Relaxed surfaces of Pt3Ge (C2/m)

Miller indices refer to the conventional cell with roughly a = 7.9 Å, b = 7.9 Å, c = 5.5 Å, beta = 133.6°. A slab's termination, or an adsorbate's site, needn't be the most stable one. Unless it was free, the lattice is the bulk crystal's, which may come from another functional.

A (110) slab (4 Ge and 12 Pt atoms), relaxed in RPBE:
16
Lattice="5.5689 0 0 -2.7922 4.9237 0 0 0 21.7149" pbc="T T F"
Pt -0.014 4.571 7.233
Ge -1.177 2.393 7.265
Pt 0.034 0.2 7.445
Pt 1.897 2.421 7.518
Pt 3.742 0.99 9.516
Ge 1.268 0.929 9.552
Pt 0.025 3.21 9.655
Pt 2.805 3.661 9.984
Pt -0.029 1.263 11.731
Pt 2.751 1.713 12.06
Pt -0.965 3.933 12.199
Ge 1.509 3.995 12.163
Pt 0.879 2.503 14.197
Pt 2.742 4.724 14.27
Ge 3.954 2.53 14.45
Pt 2.791 0.353 14.482

A (110) slab with O added as an adsorbate (12 Ge, 1 O and 36 Pt atoms), relaxed in RPBE with the first 24 atoms held:
49
Lattice="-8.3456 -4.9237 0 8.3611 -4.9237 0 0 0 21.7149" pbc="T T F"
Ge -1.162 -7.454 6.015
Pt -5.568 -5.277 5.983
Pt 0.001 -5.277 5.983
Pt 5.57 -5.277 5.983
Ge -3.954 -2.53 6.015
Ge 1.615 -2.53 6.015
Pt 0.05 -9.648 6.195
Pt -2.742 -4.724 6.195
Pt 2.827 -4.724 6.195
Pt -3.656 -7.426 6.268
Pt 1.913 -7.426 6.268
Pt -0.879 -2.503 6.268
Ge 1.283 -8.919 8.302
Ge -1.509 -3.995 8.302
Ge 4.06 -3.995 8.302
Pt -4.604 -3.933 8.266
Pt 0.965 -3.933 8.266
Pt 6.534 -3.933 8.266
Pt 0.041 -6.637 8.405
Pt -2.751 -1.713 8.405
Pt 2.817 -1.713 8.405
Pt -2.748 -6.186 8.734
Pt 2.821 -6.186 8.734
Pt 0.029 -1.263 8.734
Pt -0.031 -8.593 10.464
Pt 2.727 -3.662 10.509
Pt -2.816 -3.645 10.473
Pt -2.823 -8.142 10.791
Pt 2.753 -8.142 10.808
Pt -0.045 -3.195 10.793
Pt -6.525 -5.919 10.927
Ge 1.55 -5.86 10.927
Ge -4.049 -5.82 10.886
Ge -1.328 -0.916 10.877
Pt 4.569 -5.971 11.03
Pt -0.947 -5.912 10.951
Pt 0.831 -7.366 12.881
Pt 3.719 -2.37 12.909
Pt -2.825 -5.074 13.034
Pt 2.784 -4.979 12.979
Pt -1.874 -2.38 12.965
Pt -0.029 -0.217 12.991
Ge -1.637 -7.259 13.205
Pt -5.602 -4.587 13.213
Pt -0.023 -4.52 13.22
Pt 5.633 -4.529 13.213
Ge 1.213 -2.388 13.167
Ge -4.231 -2.626 13.591
O 3.256 -6.277 14.535

A (110) slab with O added as an adsorbate (12 Ge, 1 O and 36 Pt atoms), relaxed in RPBE with the first 24 atoms held:
49
Lattice="-8.3456 -4.9237 0 8.3611 -4.9237 0 0 0 21.7149" pbc="T T F"
Ge -1.162 -7.454 6.015
Pt -5.568 -5.277 5.983
Pt 0.001 -5.277 5.983
Pt 5.57 -5.277 5.983
Ge -3.954 -2.53 6.015
Ge 1.615 -2.53 6.015
Pt 0.05 -9.648 6.195
Pt -2.742 -4.724 6.195
Pt 2.827 -4.724 6.195
Pt -3.656 -7.426 6.268
Pt 1.913 -7.426 6.268
Pt -0.879 -2.503 6.268
Ge 1.283 -8.919 8.302
Ge -1.509 -3.995 8.302
Ge 4.06 -3.995 8.302
Pt -4.604 -3.933 8.266
Pt 0.965 -3.933 8.266
Pt 6.534 -3.933 8.266
Pt 0.041 -6.637 8.405
Pt -2.751 -1.713 8.405
Pt 2.817 -1.713 8.405
Pt -2.748 -6.186 8.734
Pt 2.821 -6.186 8.734
Pt 0.029 -1.263 8.734
Pt -0.033 -8.607 10.46
Pt -2.813 -3.668 10.464
Pt 2.743 -3.643 10.492
Pt -2.808 -8.12 10.803
Pt 2.759 -8.142 10.821
Pt -0.026 -3.237 10.836
Pt 4.633 -5.907 10.926
Ge -4.081 -5.831 10.878
Ge 1.523 -5.831 10.895
Ge -1.244 -0.975 10.911
Pt -6.546 -5.935 10.963
Pt -0.935 -5.921 10.98
Pt 0.899 -7.385 12.9
Pt 3.755 -2.453 12.915
Pt -1.913 -2.437 12.92
Pt 2.803 -5.163 12.975
Pt -2.809 -5.127 12.994
Pt -0.059 -0.206 13.02
Ge 3.979 -7.352 13.195
Ge -1.591 -7.321 13.178
Pt -0.013 -4.623 13.237
Pt 5.604 -4.592 13.211
Pt -5.552 -4.601 13.262
Ge 1.49 -1.986 13.716
O 0.812 -3.38 14.633

A (110) slab with OH added as an adsorbate (12 Ge, 1 H, 1 O and 36 Pt atoms), relaxed in RPBE with the first 24 atoms held:
50
Lattice="-8.3456 -4.9237 0 8.3611 -4.9237 0 0 0 21.7149" pbc="T T F"
Ge -1.162 -7.454 6.015
Pt -5.568 -5.277 5.983
Pt 0.001 -5.277 5.983
Pt 5.57 -5.277 5.983
Ge -3.954 -2.53 6.015
Ge 1.615 -2.53 6.015
Pt 0.05 -9.648 6.195
Pt -2.742 -4.724 6.195
Pt 2.827 -4.724 6.195
Pt -3.656 -7.426 6.268
Pt 1.913 -7.426 6.268
Pt -0.879 -2.503 6.268
Ge 1.283 -8.919 8.302
Ge -1.509 -3.995 8.302
Ge 4.06 -3.995 8.302
Pt -4.604 -3.933 8.266
Pt 0.965 -3.933 8.266
Pt 6.534 -3.933 8.266
Pt 0.041 -6.637 8.405
Pt -2.751 -1.713 8.405
Pt 2.817 -1.713 8.405
Pt -2.748 -6.186 8.734
Pt 2.821 -6.186 8.734
Pt 0.029 -1.263 8.734
Pt -0.043 -8.606 10.472
Pt -2.824 -3.667 10.476
Pt 2.742 -3.645 10.487
Pt -2.824 -8.127 10.815
Pt 2.75 -8.136 10.808
Pt -0.045 -3.243 10.769
Pt -6.538 -5.932 10.946
Ge -4.074 -5.854 10.899
Pt 4.633 -5.914 10.941
Ge 1.513 -5.831 10.901
Ge -1.239 -0.969 10.937
Pt -0.96 -5.935 10.958
Pt 0.875 -7.361 12.894
Pt 3.611 -2.418 12.941
Pt -2.82 -5.122 12.997
Pt 2.751 -5.11 13.002
Pt -1.898 -2.429 12.954
Pt -0.001 -0.268 13.023
Ge -1.619 -7.321 13.182
Ge 3.954 -7.322 13.157
Pt -5.57 -4.588 13.218
Pt 5.592 -4.583 13.216
Pt 0.048 -4.465 13.203
Ge 1.238 -2.358 13.838
O 1.338 -2.223 15.666
H 0.456 -2.325 16.064

A (110) slab (12 Ge and 36 Pt atoms), relaxed in RPBE with the first 24 atoms held:
48
Lattice="-8.3456 -4.9237 0 8.3611 -4.9237 0 0 0 21.7149" pbc="T T F"
Ge -1.162 -7.454 6.015
Pt -5.568 -5.277 5.983
Pt 0.001 -5.277 5.983
Pt 5.57 -5.277 5.983
Ge -3.954 -2.53 6.015
Ge 1.615 -2.53 6.015
Pt 0.05 -9.648 6.195
Pt -2.742 -4.724 6.195
Pt 2.827 -4.724 6.195
Pt -3.656 -7.426 6.268
Pt 1.913 -7.426 6.268
Pt -0.879 -2.503 6.268
Ge 1.283 -8.919 8.302
Ge -1.509 -3.995 8.302
Ge 4.06 -3.995 8.302
Pt -4.604 -3.933 8.266
Pt 0.965 -3.933 8.266
Pt 6.534 -3.933 8.266
Pt 0.041 -6.637 8.405
Pt -2.751 -1.713 8.405
Pt 2.817 -1.713 8.405
Pt -2.748 -6.186 8.734
Pt 2.821 -6.186 8.734
Pt 0.029 -1.263 8.734
Pt -0.013 -8.593 10.48
Pt -2.802 -3.667 10.48
Pt 2.765 -3.667 10.48
Pt -2.8 -8.142 10.815
Pt 2.77 -8.141 10.816
Pt -0.022 -3.22 10.816
Ge -4.04 -5.86 10.915
Ge 1.529 -5.86 10.915
Pt 4.622 -5.92 10.948
Ge -1.266 -0.937 10.916
Pt -6.515 -5.921 10.951
Pt -0.946 -5.921 10.952
Pt 0.899 -7.358 12.949
Pt -2.807 -5.128 13.022
Pt 2.761 -5.129 13.022
Pt -1.888 -2.43 12.952
Pt 3.68 -2.432 12.95
Pt -0.026 -0.211 13.023
Ge -1.597 -7.327 13.2
Ge 3.977 -7.325 13.196
Pt -5.546 -4.581 13.238
Pt 0.02 -4.585 13.236
Pt 5.589 -4.586 13.235
Ge 1.185 -2.408 13.203
